Relaxed structures from a DFT study of the reaction Ta-O-H* + HfCl4 → Ta-O-HfCl3* + HCl (next cycle's ligand exchange; following O-H* + TaCl5 → O-TaCl4* + HCl and then O-TaCl4* + H2O → O-TaCl3(OH)* + HCl and then O-TaCl3(OH)* + H2O → O-TaCl2(OH)2* + HCl and then O-TaCl2(OH)2* + H2O → O-TaCl(OH)3* + HCl and then O-TaCl(OH)3* + H2O → O-Ta(OH)4* + HCl; the grafted Ta is bonded to one O and one OH of the surface) on α-cristobalite SiO2(101) with 4.9 single silanols per nm²

They can include metastable forms and reference structures, such as a clean host or a free molecule. Learned potentials proposed many of the starting structures, and made any amorphous part.

A slab (Cl2H17O66Si32Ta), relaxed in r2SCAN+rVV10 with the first 40 atoms held:
118
Lattice="12.8567 0 0 -2.0524 12.6918 0 0 0 25" pbc="T T F"
H 7.08 2.814 6
H 3.353 5.987 6
H -0.375 9.16 6
H 8.755 12.333 6
H 1.73 0.184 6.474
H 10.859 3.357 6.474
H 7.132 6.53 6.474
H 3.405 9.703 6.474
O 5.86 1.102 7.332
O 2.133 4.275 7.332
O 11.262 7.448 7.332
O 7.535 10.621 7.332
Si 6.589 2.542 7.355
Si 2.862 5.715 7.355
Si -0.866 8.888 7.355
Si 8.264 12.061 7.355
Si 2.254 0.294 7.843
O 9.266 0.518 7.774
Si 11.383 3.467 7.843
O 5.539 3.691 7.774
Si 7.656 6.64 7.843
O 1.812 6.864 7.774
Si 3.929 9.813 7.843
O 10.942 10.037 7.774
O 0 2.816 7.898
O 9.129 5.989 7.898
O 5.402 9.162 7.898
O 1.675 12.335 7.898
Si 5.232 0.017 8.345
O 2.383 1.84 8.29
Si 1.505 3.19 8.345
O 11.512 5.013 8.29
Si 10.634 6.363 8.345
O 7.785 8.186 8.29
Si 6.907 9.536 8.345
O 4.058 11.358 8.29
O 7.806 2.577 8.414
O 4.078 5.75 8.414
O 0.351 8.923 8.414
O 9.48 12.096 8.414
Si 9.108 1.721 8.853
O 10.407 2.678 8.864
Si 5.377 4.89 8.851
O 6.677 5.85 8.863
Si 1.651 8.061 8.852
O 2.951 9.022 8.863
Si 10.782 11.238 8.856
O -0.775 12.195 8.863
O 5.226 0.681 9.813
O 1.519 3.848 9.814
O 10.654 7.017 9.818
O 6.895 10.183 9.826
O 5.195 4.296 10.342
O 1.478 7.454 10.338
O 8.939 1.156 10.361
O 10.603 10.663 10.357
O 9.156 5.399 11.233
Si 4.541 0.485 11.257
O 0.067 2.211 11.252
Si 0.846 3.632 11.259
Si 9.966 6.801 11.255
O 5.432 8.584 11.309
Si 6.239 9.987 11.284
O 1.696 11.765 11.259
O 3.552 1.708 11.596
O -0.178 4.844 11.572
O 8.964 8.028 11.569
O 5.238 11.212 11.623
Si 9.418 1.41 11.89
Si 5.66 4.537 11.875
Si 1.925 7.71 11.875
Si 11.068 10.894 11.896
O 7.131 3.934 12.149
O 10.876 0.801 12.185
O 9.524 2.982 12.233
O 5.789 6.118 12.18
O 3.392 7.107 12.185
O 2.05 9.291 12.156
O -0.32 10.286 12.173
O -1.673 12.464 12.241
O 5.732 0.505 12.352
Si 12.435 1.164 12.398
O 2.003 3.684 12.383
Si 8.672 4.345 12.372
O 11.116 6.812 12.393
Si 4.944 7.471 12.382
O 7.417 10.014 12.39
Si 1.235 10.665 12.36
Si -0.41 5.953 12.734
Si 8.731 9.132 12.734
Si 5.008 12.378 12.719
O 8.345 0.649 12.848
Si 3.314 2.812 12.773
O 4.604 3.796 12.845
O 0.853 6.961 12.826
O 10.007 10.118 12.843
O 8.904 5.022 13.836
O 1.601 11.272 13.816
O -0.153 1.826 13.858
O 5.199 8.044 13.896
O -0.759 5.222 14.146
O 8.346 8.386 14.13
H 0.765 1.8 14.173
O 2.934 2.122 14.175
H 9.809 4.978 14.177
H 6.123 8.136 14.174
O 4.67 11.696 14.183
H -0.327 4.384 14.343
H 8.747 7.529 14.312
H 3.556 1.496 14.627
H 4.014 8.954 14.759
H 5.326 11.709 14.893
O 3.272 9.487 15.112
O 4.587 0.462 15.416
Ta 2.61 11.184 15.44
H 5.17 0.944 16.01
Cl 0.897 10.699 16.85
Cl 4.298 11.537 17.126

A slab (Cl2H17O66Si32Ta), relaxed in r2SCAN+rVV10 with the first 40 atoms held:
118
Lattice="12.8567 0 0 -2.0524 12.6918 0 0 0 25" pbc="T T F"
H 7.08 2.814 6
H 3.353 5.987 6
H -0.375 9.16 6
H 8.755 12.333 6
H 1.73 0.184 6.474
H 10.859 3.357 6.474
H 7.132 6.53 6.474
H 3.405 9.703 6.474
O 5.86 1.102 7.332
O 2.133 4.275 7.332
O 11.262 7.448 7.332
O 7.535 10.621 7.332
Si 6.589 2.542 7.355
Si 2.862 5.715 7.355
Si -0.866 8.888 7.355
Si 8.264 12.061 7.355
Si 2.254 0.294 7.843
O 9.266 0.518 7.774
Si 11.383 3.467 7.843
O 5.539 3.691 7.774
Si 7.656 6.64 7.843
O 1.812 6.864 7.774
Si 3.929 9.813 7.843
O 10.942 10.037 7.774
O 0 2.816 7.898
O 9.129 5.989 7.898
O 5.402 9.162 7.898
O 1.675 12.335 7.898
Si 5.232 0.017 8.345
O 2.383 1.84 8.29
Si 1.505 3.19 8.345
O 11.512 5.013 8.29
Si 10.634 6.363 8.345
O 7.785 8.186 8.29
Si 6.907 9.536 8.345
O 4.058 11.358 8.29
O 7.806 2.577 8.414
O 4.078 5.75 8.414
O 0.351 8.923 8.414
O 9.48 12.096 8.414
Si 1.646 8.061 8.844
Si 9.107 1.72 8.853
O 10.408 2.675 8.865
Si 5.376 4.892 8.854
O 6.679 5.847 8.863
O 2.949 9.019 8.867
Si 10.786 11.238 8.855
O -0.774 12.2 8.861
O 5.237 0.674 9.818
O 1.536 3.855 9.809
O 10.635 7.003 9.827
O 6.911 10.165 9.835
O 5.181 4.315 10.35
O 1.408 7.451 10.317
O 8.936 1.139 10.355
O 10.66 10.664 10.361
O 0.094 2.187 11.213
Si 0.863 3.612 11.247
Si 4.583 0.45 11.269
O 9.202 5.377 11.3
Si 9.995 6.79 11.292
O 5.48 8.515 11.294
Si 6.284 9.916 11.3
O 1.777 11.705 11.269
O 3.569 1.64 11.641
O -0.169 4.805 11.579
O 8.999 8.013 11.638
O 5.262 11.131 11.655
Si 1.941 7.631 11.83
Si 9.443 1.375 11.877
Si 5.679 4.521 11.879
Si -1.725 10.902 11.896
O 3.41 6.992 11.986
O 10.91 0.764 12.134
O 7.143 3.88 12.088
O 9.538 2.938 12.24
O 2.104 9.206 12.17
O -0.254 10.291 12.204
O -1.605 12.474 12.238
O 5.816 6.084 12.255
O 5.779 0.465 12.362
Si 12.46 1.151 12.365
O 2.025 3.647 12.366
Si 8.672 4.298 12.392
O 11.18 6.804 12.391
Si 4.922 7.424 12.366
O 7.455 9.959 12.409
Si 1.318 10.595 12.351
Si -0.378 5.912 12.748
Si 5.051 12.325 12.712
O 8.396 0.58 12.841
Si 3.332 2.789 12.774
O 4.632 3.75 12.844
O 0.912 6.892 12.829
Si 8.806 9.14 12.794
O 10.064 10.154 12.84
O -0.164 1.843 13.821
O 1.778 11.169 13.816
O 8.786 4.901 13.889
O 5.081 8.003 13.864
H 0.743 1.813 14.163
O 2.934 2.138 14.198
H 9.667 5.098 14.231
O -0.707 5.18 14.159
O 4.685 11.68 14.205
H -0.398 4.275 14.278
O 8.684 8.503 14.271
H 4.38 8.557 14.256
H 7.943 7.917 14.447
H 3.579 1.578 14.677
H 5.414 11.433 14.789
O 3.362 9.504 15.405
O 4.739 0.567 15.468
Ta 2.693 11.325 15.454
H 5.371 1.1 15.96
H 3.867 9.177 16.157
Cl 0.911 10.997 16.823
Cl 4.365 11.57 17.192

A slab (Cl2H17O66Si32Ta), relaxed in r2SCAN+rVV10 with the first 40 atoms held:
118
Lattice="12.8567 0 0 -2.0524 12.6918 0 0 0 25" pbc="T T F"
H 7.08 2.814 6
H 3.353 5.987 6
H -0.375 9.16 6
H 8.755 12.333 6
H 1.73 0.184 6.474
H 10.859 3.357 6.474
H 7.132 6.53 6.474
H 3.405 9.703 6.474
O 5.86 1.102 7.332
O 2.133 4.275 7.332
O 11.262 7.448 7.332
O 7.535 10.621 7.332
Si 6.589 2.542 7.355
Si 2.862 5.715 7.355
Si -0.866 8.888 7.355
Si 8.264 12.061 7.355
Si 2.254 0.294 7.843
O 9.266 0.518 7.774
Si 11.383 3.467 7.843
O 5.539 3.691 7.774
Si 7.656 6.64 7.843
O 1.812 6.864 7.774
Si 3.929 9.813 7.843
O 10.942 10.037 7.774
O 0 2.816 7.898
O 9.129 5.989 7.898
O 5.402 9.162 7.898
O 1.675 12.335 7.898
Si 5.232 0.017 8.345
O 2.383 1.84 8.29
Si 1.505 3.19 8.345
O 11.512 5.013 8.29
Si 10.634 6.363 8.345
O 7.785 8.186 8.29
Si 6.907 9.536 8.345
O 4.058 11.358 8.29
O 7.806 2.577 8.414
O 4.078 5.75 8.414
O 0.351 8.923 8.414
O 9.48 12.096 8.414
Si 9.107 1.72 8.853
O 10.407 2.677 8.864
Si 5.378 4.89 8.852
O 6.677 5.85 8.863
Si 1.652 8.062 8.85
O 2.951 9.023 8.864
Si 10.782 11.237 8.854
O -0.776 12.195 8.863
O 5.229 0.683 9.812
O 1.516 3.846 9.816
O 10.648 7.016 9.82
O 6.897 10.186 9.824
O 5.198 4.296 10.343
O 1.482 7.456 10.338
O 8.938 1.143 10.356
O 10.607 10.655 10.353
Si 4.544 0.491 11.256
O 0.057 2.226 11.268
Si 0.847 3.641 11.266
O 9.157 5.405 11.253
Si 9.966 6.808 11.262
O 5.441 8.584 11.306
Si 6.241 9.991 11.281
O 1.695 11.773 11.256
O 3.556 1.715 11.594
O -0.165 4.862 11.582
O 8.968 8.037 11.582
O 5.235 11.212 11.619
Si 9.422 1.4 11.882
Si 5.668 4.536 11.875
Si 1.937 7.72 11.871
Si 11.079 10.896 11.887
O 7.136 3.929 12.15
O 2.066 9.302 12.144
O 10.879 0.785 12.176
O 9.532 2.973 12.212
O 5.798 6.118 12.177
O 3.401 7.111 12.18
O -0.312 10.283 12.167
O -1.657 12.469 12.214
O 5.734 0.507 12.352
Si 12.436 1.157 12.396
O 2.007 3.687 12.387
Si 8.679 4.333 12.377
O 11.122 6.825 12.394
Si 4.954 7.471 12.379
O 7.419 10.025 12.387
Si 1.242 10.67 12.355
Si -0.401 5.975 12.738
Si 8.735 9.152 12.737
Si 5.009 12.378 12.716
O 8.349 0.645 12.844
Si 3.319 2.816 12.774
O 4.608 3.801 12.845
O 0.864 6.981 12.828
O 10.015 10.133 12.842
O 1.607 11.275 13.812
O -0.161 1.788 13.87
O 8.913 4.976 13.853
O 5.209 8.044 13.893
O 8.343 8.432 14.145
H 0.756 1.768 14.184
O 2.946 2.124 14.177
H 9.82 4.942 14.187
O -0.753 5.262 14.158
H 6.134 8.129 14.174
O 4.671 11.696 14.18
H -0.246 4.49 14.425
H 8.824 7.642 14.41
H 3.568 1.499 14.627
H 4.024 8.953 14.751
H 5.336 11.686 14.881
O 3.278 9.483 15.1
O 4.598 0.457 15.423
Ta 2.616 11.18 15.435
H 5.19 0.936 16.009
Cl 0.901 10.69 16.844
Cl 4.307 11.517 17.123

A slab (ClH18O67Si32Ta), relaxed in r2SCAN+rVV10 with the first 40 atoms held:
119
Lattice="12.8567 0 0 -2.0524 12.6918 0 0 0 25" pbc="T T F"
H 7.08 2.814 6
H 3.353 5.987 6
H -0.375 9.16 6
H 8.755 12.333 6
H 1.73 0.184 6.474
H 10.859 3.357 6.474
H 7.132 6.53 6.474
H 3.405 9.703 6.474
O 5.86 1.102 7.332
O 2.133 4.275 7.332
O 11.262 7.448 7.332
O 7.535 10.621 7.332
Si 6.589 2.542 7.355
Si 2.862 5.715 7.355
Si -0.866 8.888 7.355
Si 8.264 12.061 7.355
Si 2.254 0.294 7.843
O 9.266 0.518 7.774
Si 11.383 3.467 7.843
O 5.539 3.691 7.774
Si 7.656 6.64 7.843
O 1.812 6.864 7.774
Si 3.929 9.813 7.843
O 10.942 10.037 7.774
O 0 2.816 7.898
O 9.129 5.989 7.898
O 5.402 9.162 7.898
O 1.675 12.335 7.898
Si 5.232 0.017 8.345
O 2.383 1.84 8.29
Si 1.505 3.19 8.345
O 11.512 5.013 8.29
Si 10.634 6.363 8.345
O 7.785 8.186 8.29
Si 6.907 9.536 8.345
O 4.058 11.358 8.29
O 7.806 2.577 8.414
O 4.078 5.75 8.414
O 0.351 8.923 8.414
O 9.48 12.096 8.414
Si 9.108 1.721 8.853
O 10.407 2.678 8.864
Si 5.377 4.89 8.852
O 6.677 5.85 8.863
Si 1.651 8.062 8.852
O 2.951 9.022 8.863
Si 10.781 11.237 8.856
O -0.776 12.195 8.863
O 5.224 0.681 9.813
O 1.521 3.849 9.814
O 10.657 7.016 9.818
O 6.896 10.181 9.827
O 5.195 4.296 10.342
O 1.477 7.455 10.339
O 8.94 1.158 10.362
O 10.603 10.664 10.358
O 9.156 5.397 11.23
Si 4.541 0.484 11.258
O 0.07 2.208 11.25
Si 0.849 3.63 11.258
Si 9.967 6.8 11.254
O 5.431 8.586 11.313
Si 6.24 9.988 11.285
O 1.699 11.763 11.263
O 3.551 1.707 11.599
O -0.177 4.841 11.571
O 8.964 8.026 11.567
O 5.241 11.215 11.622
Si 9.418 1.411 11.892
Si 5.659 4.538 11.875
Si 1.924 7.712 11.875
Si 11.072 10.892 11.895
O 7.13 3.935 12.15
O 10.878 0.804 12.186
O 9.525 2.983 12.236
O 5.788 6.119 12.18
O 3.39 7.105 12.184
O 2.051 9.291 12.161
O -0.317 10.284 12.17
O -1.673 12.462 12.243
O 5.737 0.51 12.349
Si 12.438 1.163 12.397
O 2.004 3.683 12.383
Si 8.671 4.346 12.37
O 11.116 6.807 12.393
Si 4.941 7.471 12.384
O 7.419 10.012 12.39
Si 1.238 10.668 12.371
Si -0.409 5.95 12.732
Si 8.733 9.13 12.732
Si 5.009 12.38 12.719
O 8.348 0.65 12.849
Si 3.314 2.811 12.775
O 4.603 3.797 12.845
O 0.852 6.961 12.826
O 10.009 10.115 12.843
O 8.904 5.027 13.833
O 1.597 11.269 13.824
O -0.148 1.828 13.856
O 5.193 8.04 13.9
O -0.751 5.217 14.146
O 8.354 8.378 14.129
H 0.771 1.803 14.167
O 2.933 2.125 14.179
H 9.81 4.982 14.171
H 6.117 8.143 14.173
O 4.669 11.694 14.179
H -0.335 4.367 14.324
H 8.732 7.505 14.285
H 3.554 1.499 14.638
H 4.007 8.946 14.794
H 5.309 11.731 14.904
O 3.275 9.482 15.158
O 4.567 0.482 15.438
Ta 2.624 11.199 15.45
H 5.148 0.971 16.028
O 1.255 10.821 16.665
H 1.116 9.98 17.107
Cl 4.372 11.578 17.105

A slab (ClH18O67Si32Ta), relaxed in r2SCAN+rVV10 with the first 40 atoms held:
119
Lattice="12.8567 0 0 -2.0524 12.6918 0 0 0 25" pbc="T T F"
H 7.08 2.814 6
H 3.353 5.987 6
H -0.375 9.16 6
H 8.755 12.333 6
H 1.73 0.184 6.474
H 10.859 3.357 6.474
H 7.132 6.53 6.474
H 3.405 9.703 6.474
O 5.86 1.102 7.332
O 2.133 4.275 7.332
O 11.262 7.448 7.332
O 7.535 10.621 7.332
Si 6.589 2.542 7.355
Si 2.862 5.715 7.355
Si -0.866 8.888 7.355
Si 8.264 12.061 7.355
Si 2.254 0.294 7.843
O 9.266 0.518 7.774
Si 11.383 3.467 7.843
O 5.539 3.691 7.774
Si 7.656 6.64 7.843
O 1.812 6.864 7.774
Si 3.929 9.813 7.843
O 10.942 10.037 7.774
O 0 2.816 7.898
O 9.129 5.989 7.898
O 5.402 9.162 7.898
O 1.675 12.335 7.898
Si 5.232 0.017 8.345
O 2.383 1.84 8.29
Si 1.505 3.19 8.345
O 11.512 5.013 8.29
Si 10.634 6.363 8.345
O 7.785 8.186 8.29
Si 6.907 9.536 8.345
O 4.058 11.358 8.29
O 7.806 2.577 8.414
O 4.078 5.75 8.414
O 0.351 8.923 8.414
O 9.48 12.096 8.414
Si 9.108 1.72 8.853
O 10.407 2.677 8.864
Si 5.377 4.89 8.852
O 6.677 5.85 8.863
Si 1.652 8.063 8.851
O 2.952 9.022 8.863
Si 10.782 11.237 8.854
O -0.776 12.195 8.863
O 5.225 0.683 9.812
O 1.518 3.848 9.815
O 10.651 7.016 9.819
O 6.896 10.184 9.825
O 5.197 4.296 10.343
O 1.479 7.458 10.339
O 8.942 1.148 10.359
O 10.605 10.656 10.353
O 9.153 5.405 11.244
Si 4.541 0.488 11.257
O 0.058 2.221 11.259
Si 0.844 3.638 11.261
Si 9.964 6.806 11.258
O 5.436 8.586 11.309
Si 6.239 9.991 11.282
O 1.696 11.768 11.26
O 3.552 1.712 11.594
O -0.172 4.856 11.575
O 8.965 8.036 11.574
O 5.236 11.215 11.619
Si 9.42 1.406 11.888
Si 5.662 4.539 11.876
Si 1.93 7.72 11.874
Si 11.077 10.894 11.888
O 10.877 0.796 12.19
O 9.526 2.979 12.22
O 7.131 3.934 12.155
O 5.791 6.12 12.18
O 3.394 7.109 12.18
O 2.06 9.299 12.155
O -0.314 10.284 12.169
O -1.665 12.467 12.219
O 5.735 0.513 12.35
Si 12.437 1.16 12.395
O 2.001 3.684 12.386
Si 8.674 4.341 12.375
O 11.116 6.819 12.394
Si 4.946 7.473 12.383
O 7.418 10.022 12.388
Si 1.241 10.672 12.369
Si -0.407 5.967 12.734
Si 8.734 9.145 12.734
Si 5.007 12.379 12.717
O 8.347 0.648 12.847
Si 3.315 2.814 12.772
O 4.602 3.8 12.844
O 0.856 6.974 12.826
O 10.012 10.13 12.841
O 8.912 4.999 13.846
O 1.601 11.278 13.82
O -0.142 1.801 13.863
O 5.197 8.045 13.896
O -0.758 5.242 14.149
O 8.351 8.412 14.138
H 0.785 1.801 14.151
O 2.938 2.125 14.176
H 9.822 4.964 14.174
H 6.12 8.141 14.175
O 4.667 11.694 14.177
H 8.784 7.578 14.349
H -0.286 4.435 14.376
H 3.564 1.502 14.63
H 3.998 8.947 14.792
H 5.315 11.718 14.895
O 3.262 9.473 15.16
O 4.568 0.478 15.446
Ta 2.622 11.191 15.451
H 5.183 0.964 16.002
O 1.251 10.78 16.652
H 0.703 11.405 17.132
Cl 4.365 11.585 17.105

A slab (ClH18O67Si32Ta), relaxed in r2SCAN+rVV10 with the first 40 atoms held:
119
Lattice="12.8567 0 0 -2.0524 12.6918 0 0 0 25" pbc="T T F"
H 7.08 2.814 6
H 3.353 5.987 6
H -0.375 9.16 6
H 8.755 12.333 6
H 1.73 0.184 6.474
H 10.859 3.357 6.474
H 7.132 6.53 6.474
H 3.405 9.703 6.474
O 5.86 1.102 7.332
O 2.133 4.275 7.332
O 11.262 7.448 7.332
O 7.535 10.621 7.332
Si 6.589 2.542 7.355
Si 2.862 5.715 7.355
Si -0.866 8.888 7.355
Si 8.264 12.061 7.355
Si 2.254 0.294 7.843
O 9.266 0.518 7.774
Si 11.383 3.467 7.843
O 5.539 3.691 7.774
Si 7.656 6.64 7.843
O 1.812 6.864 7.774
Si 3.929 9.813 7.843
O 10.942 10.037 7.774
O 0 2.816 7.898
O 9.129 5.989 7.898
O 5.402 9.162 7.898
O 1.675 12.335 7.898
Si 5.232 0.017 8.345
O 2.383 1.84 8.29
Si 1.505 3.19 8.345
O 11.512 5.013 8.29
Si 10.634 6.363 8.345
O 7.785 8.186 8.29
Si 6.907 9.536 8.345
O 4.058 11.358 8.29
O 7.806 2.577 8.414
O 4.078 5.75 8.414
O 0.351 8.923 8.414
O 9.48 12.096 8.414
Si 9.107 1.72 8.854
O 10.407 2.677 8.864
Si 5.377 4.89 8.852
O 6.677 5.851 8.864
Si 1.651 8.062 8.851
O 2.952 9.021 8.864
Si 10.782 11.237 8.856
O -0.775 12.195 8.863
O 5.223 0.681 9.812
O 1.521 3.848 9.814
O 10.657 7.016 9.818
O 6.892 10.184 9.827
O 5.196 4.298 10.343
O 1.474 7.454 10.336
O 8.939 1.153 10.362
O 10.607 10.663 10.358
O 9.157 5.397 11.233
Si 4.548 0.483 11.261
O 0.071 2.206 11.25
Si 0.849 3.629 11.258
Si 9.968 6.799 11.255
O 5.435 8.58 11.307
Si 6.239 9.985 11.285
O 1.711 11.76 11.27
O 3.553 1.703 11.6
O -0.176 4.839 11.571
O 8.966 8.025 11.571
O 5.234 11.205 11.632
Si 9.421 1.408 11.889
Si 5.661 4.536 11.876
Si 1.925 7.708 11.871
Si 11.08 10.891 11.895
O 10.88 0.798 12.182
O 9.528 2.98 12.232
O 7.132 3.935 12.154
O 5.791 6.118 12.185
O 3.391 7.095 12.171
O 2.058 9.285 12.158
O -0.31 10.284 12.169
O -1.668 12.461 12.242
O 5.749 0.519 12.345
Si 12.439 1.159 12.395
O 2.005 3.681 12.382
Si 8.674 4.343 12.372
O 11.118 6.807 12.392
Si 4.94 7.468 12.378
O 7.422 10.011 12.387
Si 1.248 10.664 12.376
Si -0.408 5.948 12.732
Si 8.736 9.133 12.732
Si 5.013 12.377 12.723
Si 3.316 2.809 12.774
O 4.604 3.796 12.844
O 0.855 6.955 12.824
O 10.014 10.117 12.841
O 8.353 0.648 12.851
O 8.912 5.018 13.837
O 1.614 11.249 13.832
O -0.151 1.824 13.855
O 5.182 8.046 13.893
O -0.757 5.215 14.143
O 8.355 8.389 14.133
H 0.768 1.797 14.167
O 2.938 2.127 14.181
H 9.823 4.983 14.164
H 6.107 8.161 14.159
O 4.695 11.679 14.182
H -0.335 4.369 14.327
H 8.745 7.524 14.3
H 3.564 1.501 14.631
H 3.995 8.955 14.793
H 5.214 11.927 14.957
O 3.287 9.48 15.216
O 4.598 0.478 15.408
Ta 2.619 11.198 15.487
H 5.16 0.944 16.034
O 4.044 11.62 16.774
Cl 0.905 10.735 16.923
H 4.478 10.887 17.22

A slab (ClH18O67Si32Ta), relaxed in r2SCAN+rVV10 with the first 40 atoms held:
119
Lattice="12.8567 0 0 -2.0524 12.6918 0 0 0 25" pbc="T T F"
H 7.08 2.814 6
H 3.353 5.987 6
H -0.375 9.16 6
H 8.755 12.333 6
H 1.73 0.184 6.474
H 10.859 3.357 6.474
H 7.132 6.53 6.474
H 3.405 9.703 6.474
O 5.86 1.102 7.332
O 2.133 4.275 7.332
O 11.262 7.448 7.332
O 7.535 10.621 7.332
Si 6.589 2.542 7.355
Si 2.862 5.715 7.355
Si -0.866 8.888 7.355
Si 8.264 12.061 7.355
Si 2.254 0.294 7.843
O 9.266 0.518 7.774
Si 11.383 3.467 7.843
O 5.539 3.691 7.774
Si 7.656 6.64 7.843
O 1.812 6.864 7.774
Si 3.929 9.813 7.843
O 10.942 10.037 7.774
O 0 2.816 7.898
O 9.129 5.989 7.898
O 5.402 9.162 7.898
O 1.675 12.335 7.898
Si 5.232 0.017 8.345
O 2.383 1.84 8.29
Si 1.505 3.19 8.345
O 11.512 5.013 8.29
Si 10.634 6.363 8.345
O 7.785 8.186 8.29
Si 6.907 9.536 8.345
O 4.058 11.358 8.29
O 7.806 2.577 8.414
O 4.078 5.75 8.414
O 0.351 8.923 8.414
O 9.48 12.096 8.414
Si 9.107 1.72 8.853
O 10.407 2.677 8.864
Si 5.377 4.89 8.852
O 6.677 5.85 8.863
Si 1.652 8.063 8.851
O 2.952 9.022 8.864
Si 10.782 11.237 8.855
O -0.776 12.195 8.863
O 5.225 0.682 9.812
O 1.519 3.848 9.815
O 10.653 7.016 9.819
O 6.896 10.183 9.826
O 5.196 4.296 10.343
O 1.479 7.457 10.338
O 8.94 1.149 10.359
O 10.604 10.658 10.354
O 9.155 5.403 11.243
Si 4.542 0.488 11.257
O 0.062 2.219 11.259
Si 0.848 3.636 11.262
Si 9.966 6.805 11.258
O 5.436 8.586 11.312
Si 6.24 9.991 11.283
O 1.697 11.769 11.261
O 3.553 1.712 11.596
O -0.169 4.854 11.576
O 8.967 8.034 11.574
O 5.238 11.216 11.619
Si 9.421 1.406 11.887
Si 5.662 4.538 11.875
Si 1.93 7.72 11.872
Si 11.077 10.894 11.889
O 10.879 0.795 12.183
O 9.528 2.979 12.222
O 7.132 3.934 12.153
O 5.792 6.12 12.179
O 3.394 7.108 12.181
O 2.06 9.299 12.153
O -0.314 10.282 12.166
O -1.664 12.466 12.224
O 5.736 0.512 12.35
Si 12.437 1.16 12.396
O 2.005 3.685 12.386
Si 8.674 4.34 12.374
O 11.118 6.816 12.394
Si 4.946 7.472 12.383
O 7.42 10.02 12.388
Si 1.241 10.672 12.367
Si -0.404 5.965 12.734
Si 8.735 9.143 12.734
Si 5.009 12.38 12.717
O 8.349 0.648 12.847
Si 3.316 2.813 12.775
O 4.604 3.8 12.845
O 0.857 6.975 12.827
O 10.013 10.127 12.842
O 8.911 5.001 13.844
O 1.6 11.273 13.82
O -0.151 1.806 13.862
O 5.196 8.041 13.899
O 8.352 8.406 14.137
H 0.768 1.782 14.172
O 2.939 2.126 14.179
H 9.819 4.958 14.177
O -0.749 5.242 14.152
H 6.119 8.141 14.176
O 4.671 11.693 14.177
H 8.773 7.564 14.336
H -0.287 4.425 14.368
H 3.561 1.501 14.638
H 4.002 8.945 14.791
H 5.316 11.72 14.897
O 3.267 9.478 15.151
O 4.572 0.478 15.445
Ta 2.621 11.197 15.45
H 5.162 0.965 16.028
O 1.246 10.819 16.658
H 1.08 9.967 17.069
Cl 4.37 11.561 17.105

A slab (H19O68Si32Ta), relaxed in r2SCAN+rVV10 with the first 40 atoms held:
120
Lattice="12.8567 0 0 -2.0524 12.6918 0 0 0 25" pbc="T T F"
H 7.08 2.814 6
H 3.353 5.987 6
H -0.375 9.16 6
H 8.755 12.333 6
H 1.73 0.184 6.474
H 10.859 3.357 6.474
H 7.132 6.53 6.474
H 3.405 9.703 6.474
O 5.86 1.102 7.332
O 2.133 4.275 7.332
O 11.262 7.448 7.332
O 7.535 10.621 7.332
Si 6.589 2.542 7.355
Si 2.862 5.715 7.355
Si -0.866 8.888 7.355
Si 8.264 12.061 7.355
Si 2.254 0.294 7.843
O 9.266 0.518 7.774
Si 11.383 3.467 7.843
O 5.539 3.691 7.774
Si 7.656 6.64 7.843
O 1.812 6.864 7.774
Si 3.929 9.813 7.843
O 10.942 10.037 7.774
O 0 2.816 7.898
O 9.129 5.989 7.898
O 5.402 9.162 7.898
O 1.675 12.335 7.898
Si 5.232 0.017 8.345
O 2.383 1.84 8.29
Si 1.505 3.19 8.345
O 11.512 5.013 8.29
Si 10.634 6.363 8.345
O 7.785 8.186 8.29
Si 6.907 9.536 8.345
O 4.058 11.358 8.29
O 7.806 2.577 8.414
O 4.078 5.75 8.414
O 0.351 8.923 8.414
O 9.48 12.096 8.414
Si 9.107 1.721 8.854
O 10.407 2.677 8.864
Si 5.377 4.89 8.852
O 6.677 5.85 8.863
Si 1.651 8.062 8.851
O 2.952 9.021 8.864
Si 10.782 11.238 8.856
O -0.776 12.196 8.863
O 5.221 0.682 9.811
O 1.523 3.85 9.813
O 10.658 7.016 9.818
O 6.895 10.181 9.827
O 5.196 4.298 10.344
O 1.472 7.453 10.337
O 8.94 1.158 10.363
O 10.606 10.664 10.358
O 0.074 2.206 11.248
O 9.157 5.397 11.229
Si 4.549 0.485 11.263
Si 0.851 3.628 11.257
Si 9.969 6.799 11.253
O 5.431 8.586 11.314
Si 6.239 9.989 11.286
O 1.713 11.762 11.277
O 3.554 1.706 11.604
O -0.177 4.837 11.57
O 8.966 8.025 11.568
O 5.24 11.215 11.623
Si 9.419 1.411 11.892
Si 5.66 4.54 11.877
Si 1.924 7.71 11.872
Si 11.081 10.891 11.895
O 10.88 0.804 12.184
O 9.526 2.983 12.236
O 7.131 3.938 12.155
O 5.789 6.122 12.183
O 3.388 7.095 12.174
O 2.056 9.285 12.161
O -0.309 10.285 12.169
O -1.67 12.461 12.246
O 5.754 0.528 12.342
Si 12.44 1.161 12.395
O 2.005 3.683 12.383
Si 8.673 4.346 12.37
O 11.117 6.805 12.394
Si 4.936 7.471 12.381
O 7.422 10.012 12.388
Si 1.249 10.666 12.386
Si -0.408 5.947 12.73
Si 8.736 9.132 12.73
Si 5.014 12.378 12.723
Si 3.317 2.812 12.777
O 4.603 3.8 12.847
O 0.853 6.957 12.826
O 10.015 10.114 12.842
O 8.353 0.651 12.854
O 8.911 5.029 13.833
O 1.605 11.243 13.841
O -0.147 1.831 13.854
O 5.175 8.041 13.899
O -0.749 5.211 14.144
O 8.363 8.381 14.13
H 0.773 1.807 14.162
O 2.935 2.133 14.184
H 9.822 4.993 14.158
H 6.099 8.173 14.16
O 4.685 11.665 14.166
H -0.346 4.351 14.307
H 8.722 7.497 14.267
H 3.555 1.507 14.643
H 3.965 8.938 14.824
H 5.165 11.905 14.972
O 3.262 9.46 15.253
O 4.565 0.486 15.447
Ta 2.62 11.202 15.502
H 5.149 0.956 16.05
O 1.244 10.829 16.727
O 4.12 11.647 16.724
H 0.942 9.947 16.956
H 4.531 10.918 17.196
